Relaxed structures: amorphous Nb72Ta21Ti7 oxide

A learned potential made each cell by melting and quenching, and DFT then relaxed it at 0 K.

A cell of the glass, with its volume free (Nb20O69Ta6Ti2), relaxed in r2SCAN+rVV10:
97
Lattice="10.8837 0 0 0 10.8837 0 0 0 10.8837" pbc="T T T"
Nb 2.318 3.594 0.028
O 3.484 2.103 0.247
O 7.897 9.769 0.196
O 0.232 8.257 0.489
O 0.688 4.849 0.553
O 7.077 2.08 0.844
Nb 7.95 0.347 1.273
O 0.774 2.506 1.285
Ta 3.973 0.596 1.376
O 9.852 0.91 1.635
Ta 6.281 6.711 1.579
O 4.498 6.227 1.744
O 5.939 0.058 1.796
O 2.139 0.356 1.805
O 2.535 4.087 1.989
O 9.945 5.927 2.085
O 7.242 5.301 2.33
Nb 0.076 7.471 2.254
O 9.44 3.483 2.356
Nb 0.387 4.307 2.497
O 6.403 8.144 2.702
Nb 0.753 1.112 2.849
O 4.091 9.927 2.784
O 4.247 1.902 2.918
O 1.364 6.07 2.868
O 1.537 8.636 2.994
O 7.934 10.398 3.108
Nb 3.391 5.4 3.197
O 9.769 8.262 3.42
Nb 8.292 4.284 3.574
Nb 5.97 9.921 3.588
O 0.79 2.718 3.714
O 10.542 10.774 3.744
O 7.004 2.923 3.796
O 4.858 4.398 3.859
Ta 2.738 9.435 4.135
O 3.556 7.027 4.189
O 10.287 4.759 4.307
O 2.073 0.226 4.354
Nb 5.17 2.543 4.359
O 5.82 0.611 4.534
Nb 9.274 9.794 4.65
O 2.466 4.557 4.669
O 8.096 5.777 4.883
O 4.657 9.142 4.962
O 7.576 8.78 5.199
O 8.81 0.516 5.591
O 8.72 3.353 5.656
O 3.836 2.693 5.848
O 2.193 8.432 5.827
O 5.863 6.678 5.919
Nb 4.21 7.445 6.021
O 10.496 9.22 5.995
Ti 7.626 7.169 6.102
Nb 9.748 5.027 6.153
O 0.808 5.754 6.282
O 6.152 2.365 6.391
O 9.602 6.983 6.4
O 0.993 2.983 6.482
Nb 2.28 4.111 6.469
Nb 7.976 1.842 6.606
Ta 0.577 7.673 6.613
O 3.269 6.065 7.082
O 7.908 5.476 7.408
O 4.386 8.579 7.475
Nb 4.618 2.169 7.705
O 7.472 0.101 7.77
O 10.208 4.347 7.845
O 7.498 7.949 8.031
O 4.029 0.47 8.059
O 8.469 2.481 8.218
O 3.426 3.538 8.163
O 0.677 7.701 8.418
O 5.446 5.948 8.724
O 1.992 9.768 8.805
O 9.615 9.431 8.994
Ta 3.859 9.598 9.042
Nb 7.602 9.666 8.995
O 5.91 2.344 9.06
Nb 3.599 5.981 9.095
Nb 7.384 6.118 9.097
O 1.661 5.221 9.157
O 5.81 9.632 9.421
Ta 10.661 4.775 9.634
O 9.326 6.102 9.689
O 0.932 2.832 9.753
O 3.463 7.684 9.762
Nb 0.373 9.264 9.757
Nb 7.578 2.717 10.026
O 7.163 4.539 10.165
O 8.743 1.047 10.28
O 0.423 0.152 10.37
O 9.484 3.424 10.434
O 3.765 4.783 10.559
Ti 10.505 1.723 10.787
O 6.865 7.183 10.755
O 3.84 10.274 10.844

A cell of the glass, with its volume free (Nb20O69Ta6Ti2), relaxed in r2SCAN+rVV10:
97
Lattice="11.2546 0 0 0 11.2546 0 0 0 11.2546" pbc="T T T"
O 2.056 2.413 0.113
Ta 5.434 3.046 0.228
O 1.294 11.004 0.303
O 3.989 3.996 0.728
Nb 0.247 6.711 0.67
O 10.175 11.115 0.748
O 1.762 5.503 0.797
O 6.838 4.145 0.927
O 9.626 6.584 1.095
O 0.168 8.689 1.091
Ti 10.344 1.892 1.176
O 8.68 2.352 1.229
O 2.849 8.305 1.322
Nb 1.996 3.786 1.425
O 3.539 0.749 1.497
O 5.608 8.282 1.749
O 5.867 1.956 1.789
O 0.201 3.289 1.77
O 8.594 9.541 2.144
Nb 10.45 10.138 2.448
Nb 7.443 3.234 2.503
O 0.348 6.348 2.646
Nb 4.044 7.981 2.802
O 6.12 10.799 2.77
O 10.528 0.917 2.851
O 8.792 4.531 2.902
Nb 9.322 6.312 2.942
Nb 6.931 9.087 2.892
Nb 4.556 0.635 2.969
O 2.744 3.794 3.135
O 3.97 6.149 3.103
O 7.754 7.2 3.24
O 3.709 9.999 3.24
O 6.021 4.267 3.436
O 0.877 10.146 3.454
O 10.228 8.183 3.641
O 8.087 1.934 3.799
O 4.72 2.313 4.081
Nb 4.329 4.476 4.113
O 2.326 8.102 4.14
O 5.408 8.409 4.239
O 9.678 10.524 4.324
Ta 0.768 7 4.425
O 2.996 0.66 4.476
Ta 9.683 1.264 4.665
O 10.291 5.885 4.719
Nb 2.335 10.176 4.689
O 7.466 9.471 4.828
O 10.127 3.145 5.139
O 1.739 5.645 5.252
Nb 9.302 8.796 5.374
O 5.469 0.237 5.473
O 0.231 1.032 5.514
O 7.899 4.988 5.527
O 5.08 5.651 5.47
O 3.467 3.636 5.825
O 0.028 8.128 5.808
O 3.834 9.563 5.936
Nb 4.453 1.743 5.964
Nb 5.689 9.506 5.959
Ta 9.657 4.6 6.123
O 8.374 7.387 6.117
O 8.776 0.869 6.251
Nb 6.621 6.236 6.366
O 1.43 10.305 6.56
Ti 1.967 4.461 6.714
O 5.842 2.634 6.939
O 5.895 7.93 6.952
O 9.741 9.705 6.981
O 3.123 1.158 7.085
Nb 1.079 1.076 7.173
O 1.094 2.928 7.15
O 11.209 5.259 7.203
O 6.95 10.301 7.416
O 8.876 3.838 7.713
Nb 0.436 8.966 7.686
O 1.743 7.725 7.843
O 6.633 5.264 7.862
Ta 8.507 11.173 7.913
O 10.706 0.625 8.123
Nb 7.115 3.231 8.201
O 2.256 5.192 8.3
O 10.561 7.559 8.414
O 7.767 1.51 8.673
Nb 0.623 6.24 8.79
O 1.678 0.844 9.226
O 0.694 9.717 9.447
O 9.248 10.578 9.601
O 6.261 3.535 9.77
Nb 10.931 0.123 10.129
O 11.047 5.595 10.342
O 4.559 1.611 10.407
O 1.395 7.467 10.417
O 3.381 10.125 10.47
O 10.723 1.896 10.58
Ta 2.879 0.829 10.709
Nb 1.94 9.192 11.167

A cell of the glass, with its volume free (Nb20O69Ta6Ti2), relaxed in r2SCAN+rVV10:
97
Lattice="11.0937 0 0 0 11.0937 0 0 0 11.0937" pbc="T T T"
Ti 4.438 4.623 0.128
O 5.106 8.197 0.168
O 7.934 4.074 0.37
O 4.778 3.001 0.546
O 0.637 6.225 0.534
O 7.569 6.87 0.478
O 7.422 0.99 0.621
O 10.981 0.657 0.847
O 2.201 10.238 0.863
O 2.76 4.589 0.984
Nb 6.763 8.324 1.044
Ti 7.692 2.622 1.363
O 11.001 9.056 1.386
O 8.213 9.671 1.632
Nb 3.009 2.503 1.695
O 5.262 5.389 1.662
O 0.992 3.264 1.899
Nb 1.139 5.341 2.007
O 4.126 0.942 2.093
Nb 10.964 1.682 2.387
O 9.233 2.554 2.36
Nb 2.949 10.593 2.525
O 1.823 1.199 2.7
O 4.104 9.078 2.717
Nb 9.737 9.391 2.655
O 6.649 2.927 2.826
O 9.314 7.501 2.909
O 6.421 7.971 2.909
O 10.528 5.087 2.967
O 3.849 3.538 3.124
O 1.808 6.761 3.054
O 10.221 0.109 3.358
Nb 5.335 4.66 3.372
O 7.417 5.254 3.552
O 1.503 9.83 3.583
Nb 9.047 6.005 3.97
Nb 4.93 8.12 4.093
O 4.734 6.188 4.325
O 11.08 2.252 4.405
O 1.705 4.695 4.359
Nb 7.728 2.927 4.574
O 8.305 1.176 4.68
O 9.678 9.316 4.657
O 3.508 10.884 4.771
O 5.867 3.565 4.974
O 9.211 4.122 4.98
O 3.06 8.126 5.024
Nb 0.13 3.958 5.078
Ta 1.741 6.647 5.051
O 10.892 6.192 5.254
O 5.535 9.258 5.391
Ta 1.961 9.881 5.462
Nb 9.796 0.119 5.57
O 8.553 7.027 5.578
O 0.553 0.026 5.855
O 5.706 1.187 5.883
O 0.778 8.301 5.885
Nb 9.916 8.082 6.357
O 7.521 2.944 6.488
Ta 4.703 10.793 6.47
O 2.433 5.913 6.615
O 3.61 3.495 6.706
O 0.645 3.845 6.812
Nb 5.416 2.843 6.896
O 9.368 9.822 6.923
O 9.506 1.405 6.99
O 5.613 4.977 7.069
O 2.976 10.095 7.098
O 4.139 1.211 7.791
Nb 2.354 4.309 7.85
O 5.723 9.984 7.862
O 10.392 7.387 8.019
Nb 8.282 2.245 8.242
O 6.292 2.678 8.535
Nb 5.379 6.009 8.515
O 4.528 7.717 8.596
O 7.541 0.464 8.66
O 2.026 2.633 8.651
O 7.186 6.623 8.727
O 8.576 4.106 8.788
O 1.161 5.446 9.021
O 3.758 4.898 9.188
Nb 2.811 1.024 9.304
O 1.271 11.085 9.37
Ta 5.203 9.27 9.545
Nb 0.191 6.799 9.693
O 9.232 1.752 9.888
O 4.031 10.625 9.928
O 1.061 8.436 10.037
Ta 7.978 5.385 10.05
O 5.971 5.149 10.184
O 9.831 10.046 10.211
Nb 8.332 0.101 10.295
O 9.609 6.282 10.295
O 6.934 9.614 10.402
Ta 0.562 10.087 10.892
O 2.677 1.785 11.002

A cell of the glass, with its volume free (Nb22O74Ta6Ti2), relaxed in r2SCAN+rVV10:
104
Lattice="11.5982 0 0 0 11.5982 0 0 0 11.5982" pbc="T T T"
Nb 9.9 2.449 0.086
O 0.314 3.279 0.323
O 2.342 5.467 0.349
O 2.773 2.763 0.408
O 7.194 4.886 0.385
O 5.793 2.199 0.625
Ta 3.989 6.408 0.586
O 3.653 10.813 0.628
O 10.002 5.674 0.731
Nb 6.96 8.946 1.066
O 5.749 7.107 1.152
Nb 1.328 1.766 1.336
O 8.533 9.947 1.253
Ti 10.425 9.971 1.279
O 10.956 1.248 1.495
O 4.741 4.736 1.623
O 10.6 8.194 1.577
O 9.331 3.141 1.702
O 7.983 7.431 1.795
Nb 6.863 5.637 2.073
O 5.623 9.708 2.232
Nb 5.181 2.987 2.263
O 2.078 0.322 2.442
Nb 9.868 6.693 2.414
O 3.495 7.1 2.439
Nb 4.125 10.92 2.395
O 4.9 0.901 2.644
O 11.504 10.41 2.73
O 1.425 2.83 2.884
O 6.709 3.653 2.895
O 8.511 5.453 3.039
O 11.535 6.009 3.15
O 8.414 0.838 3.2
Nb 9.759 1.891 3.176
O 5.737 6.132 3.668
O 4.001 2.994 3.807
Nb 0.906 11.378 4.019
O 3.227 10.286 4.08
Nb 4.046 6.562 4.151
O 9.498 7.645 4.156
O 11.098 0.931 4.278
O 2.634 5.162 4.253
O 9.614 3.256 4.537
Ta 2.333 2.984 4.68
Nb 0.861 5.915 4.751
O 1.837 7.606 4.817
O 2.042 1.199 4.989
O 0.56 3.982 5.163
O 4.347 8.084 5.315
O 0.964 10.11 5.412
Ta 2.663 9.184 5.556
Nb 8.908 7.038 5.791
O 10.935 6.119 5.886
O 7.066 7.263 5.859
Nb 10.187 4.035 6.118
O 4.584 5.683 6.122
O 8.719 5.182 6.354
O 2.986 3.46 6.494
O 1.829 5.871 6.767
O 9.378 8.326 7.042
Nb 5.623 7.098 7.211
O 9.707 2.641 7.26
Ti 3.329 4.99 7.315
O 2.925 9.427 7.354
O 11.477 4.224 7.74
O 6.137 8.766 8.007
O 11.482 0.794 8.126
O 3.951 7.131 8.186
O 6.25 5.773 8.308
Ta 0.737 5.886 8.423
O 10.547 6.667 8.572
Nb 11.016 2.462 8.74
O 11.276 9.866 8.704
O 1.389 7.627 8.81
Ta 9.923 8.654 8.871
O 6.677 0.2 8.996
O 2.164 0.3 8.969
O 2.449 4.953 9.067
O 8.443 9.725 9.192
Nb 2.986 8.557 9.259
O 1.143 2.817 9.469
Nb 6.526 10.006 9.452
O 4.433 10.06 9.573
O 6.606 3.103 9.716
O 8.29 5.713 9.802
Ta 0.446 11.334 9.773
Nb 6.563 4.858 10.102
O 1.887 9.819 10.138
O 4.522 1.271 10.175
O 9.93 3.624 10.157
O 0.294 5.369 10.272
O 10.793 1.209 10.361
Nb 3.331 11.523 10.378
Nb 9.98 5.934 10.505
O 9.876 7.835 10.626
O 4.869 5.391 10.702
Nb 6.487 1.227 10.753
Nb 1.79 3.976 10.884
O 3.559 7.768 10.932
O 6.712 8.601 10.857
O 8.322 1.529 11.262
O 11.077 10.402 11.3
O 1.566 0.525 11.354
O 6.416 11.034 11.356

A cell of the glass, with its volume free (Nb20O69Ta6Ti2), relaxed in r2SCAN+rVV10:
97
Lattice="11.1083 0 0 0 11.1083 0 0 0 11.1083" pbc="T T T"
O 8.191 3.41 0.256
O 4.347 3.895 0.29
O 10.396 6.579 0.542
O 10.754 4.253 0.738
O 6.766 8 0.682
O 1.405 8.05 0.828
O 6.624 1.208 0.999
Ta 4.989 2.238 1.076
Nb 0.581 2.558 1.19
Nb 0.937 5.739 1.269
O 9.952 1.665 1.427
Ta 10.429 8.482 1.381
O 8.004 5.703 1.496
O 3.809 8.121 1.584
Ta 8.043 2.252 1.768
O 3.722 1.176 1.87
O 1.492 3.944 2.201
Nb 7.184 7.192 2.227
O 10.561 10.198 2.2
O 6.191 3.125 2.447
O 8.938 8.024 2.384
O 2.411 6.103 2.545
O 1.048 1.324 2.636
Ti 2.488 8.04 2.711
O 0.343 7.395 2.846
O 8.846 3.624 2.857
O 5.804 5.976 3.051
O 1.97 9.844 3.05
Nb 10.344 0.574 3.316
O 8.506 0.918 3.255
O 3.789 3.571 3.27
Nb 2.946 0.25 3.358
O 6.683 8.459 3.781
O 4.551 10.539 3.844
Nb 5.4 4.418 3.972
Nb 2.303 4.671 4.011
O 0.042 4.987 4.034
O 3.618 8.129 4.272
Nb 9.409 4.18 4.505
O 9.049 6.138 4.516
O 10.501 2.504 4.624
O 7.288 4.329 4.682
O 3.842 5.496 4.802
Ta 10.727 6.965 4.757
O 10.347 8.799 4.837
Nb 5.388 9.102 4.848
O 2.587 1.111 4.92
O 0.094 0.227 4.966
O 1.569 6.474 5.113
O 1.818 3.467 5.347
Ta 0.937 1.811 5.769
O 7.284 1.922 5.8
O 5.229 3.69 5.856
Nb 3.023 7.32 6.032
O 6.16 10.229 6.04
O 8.768 10.325 6.076
O 5.041 7.703 6.29
O 9.062 3.88 6.457
Nb 6.929 3.867 6.606
O 2.385 8.901 6.608
O 10.533 7.141 6.67
Nb 7.512 0.445 6.795
Nb 9.956 9.006 6.826
O 6.775 5.754 7.081
O 1.776 0.938 7.331
O 0.146 2.706 7.367
O 3.394 6.32 7.586
O 0.186 9.897 7.618
O 8.953 1.127 7.943
Nb 5.354 6.566 7.979
O 6.236 0.684 8.182
Ti 2.054 10.133 8.186
Nb 9.449 2.938 8.252
O 7.494 3.24 8.292
O 8.698 8.731 8.291
O 3.9 10.482 8.251
O 5.109 4.737 8.802
O 2.534 3.468 8.942
O 6.151 7.903 8.893
Nb 1.28 1.905 9.043
O 9.639 4.516 9.308
O 2.101 8.667 9.331
Nb 5.194 10.972 9.52
O 1.598 0.166 9.639
O 10.679 2.182 9.744
Nb 3.604 4.685 9.883
Ta 7.805 8.479 9.946
O 4.105 6.677 10.02
O 8.137 6.53 10.096
O 6.832 10.114 10.079
O 4.692 1.429 10.436
O 4.233 9.606 10.662
Nb 3.155 8.146 10.788
O 1.991 5.554 10.903
Nb 9.036 5.164 11.006
O 9.398 8.957 10.973
O 1.83 2.254 11.053

A cell of the glass, with its volume free (Nb20O69Ta6Ti2), relaxed in r2SCAN+rVV10:
97
Lattice="11.518 0 0 0 11.518 0 0 0 11.518" pbc="T T T"
Nb 6.976 3.839 0.052
O 1.475 7.629 0.083
O 8.965 10.652 0.146
O 10.643 6.189 0.158
O 0.632 1.206 0.461
O 5.297 4.978 0.499
O 7.867 5.396 0.499
O 4.189 9.472 0.643
O 10.688 3.579 0.734
Ta 8.712 7.142 0.81
O 7.043 8.036 1.048
Nb 2.947 8.011 1.097
O 6.447 2.499 1.249
Nb 3.333 4.561 1.357
O 9.756 8.611 1.457
O 1.488 4.143 1.657
Ta 5.964 9.617 1.708
Nb 0.41 2.29 1.95
Ta 10.994 5.286 1.867
O 3.408 6.368 1.998
Nb 9.198 10.293 2.245
O 5.948 11.421 2.17
O 8.416 0.525 2.273
O 4 3.122 2.276
O 9.423 6.123 2.394
O 2.24 8.974 2.51
O 0.744 6.476 2.683
Nb 6.929 1.583 2.779
O 1.876 1.76 2.93
O 7.642 9.626 2.87
O 10.655 1.472 3.01
O 4.851 9.006 3.135
O 10.922 3.933 3.238
O 8.181 2.886 3.397
O 3.611 11.463 3.463
O 10.27 10.349 3.78
Ta 3.58 1.908 3.897
O 5.515 1.814 4.064
Nb 3.319 9.77 4.121
Nb 9.832 2.663 4.43
Nb 1.121 6.975 4.458
O 2.858 3.563 4.663
O 1.455 10.516 4.671
O 2.657 7.854 4.831
O 11.196 8.076 4.851
O 8.969 1.183 5.29
Ta 11.386 9.94 5.298
O 0.014 2.549 5.42
O 0.89 5.45 5.465
O 3.105 1.264 5.674
Ti 1.387 3.68 5.697
O 9.246 4.097 5.687
O 3.801 10.201 5.915
O 10.386 10.936 6.616
O 0.567 9.206 7.049
Nb 3.465 0.162 7.17
Nb 8.893 0.721 7.162
O 7.049 0.732 7.448
Nb 8.494 4.398 7.371
O 7.901 6.158 7.373
O 1.726 3.69 7.464
O 6.927 3.41 7.636
O 4.587 1.649 7.798
O 9.34 2.323 7.771
O 9.334 8.431 7.838
O 1.943 0.347 8.091
Nb 10.843 9.59 8.372
Nb 6.118 2 8.748
O 3.966 4.95 8.706
O 4.343 10.565 8.723
O 9.183 10.927 8.748
Nb 7.906 7.607 8.789
O 9.613 4.676 8.884
Nb 2.213 4.351 9.14
O 1.737 6.268 9.064
O 7.124 9.265 9.107
O 6.371 6.488 9.518
O 11.256 8.134 9.532
O 0.117 10.833 9.572
O 11.017 1.949 9.749
O 2.112 2.443 9.788
O 7.348 1.009 9.942
O 5.986 3.613 9.967
Nb 1.193 0.835 10.101
O 0.44 4.619 10.15
Nb 4.839 5.747 10.244
Nb 7.881 10.773 10.219
O 4.908 1.148 10.318
Ta 10.356 3.536 10.303
Ti 0.499 6.722 10.295
O 8.784 7.456 10.401
Nb 4.397 10.947 10.51
O 8.532 3.118 10.83
O 4.005 7.202 10.903
O 2.564 11.258 10.876
O 3.063 4.572 11.018
O 6.216 10.403 11.277
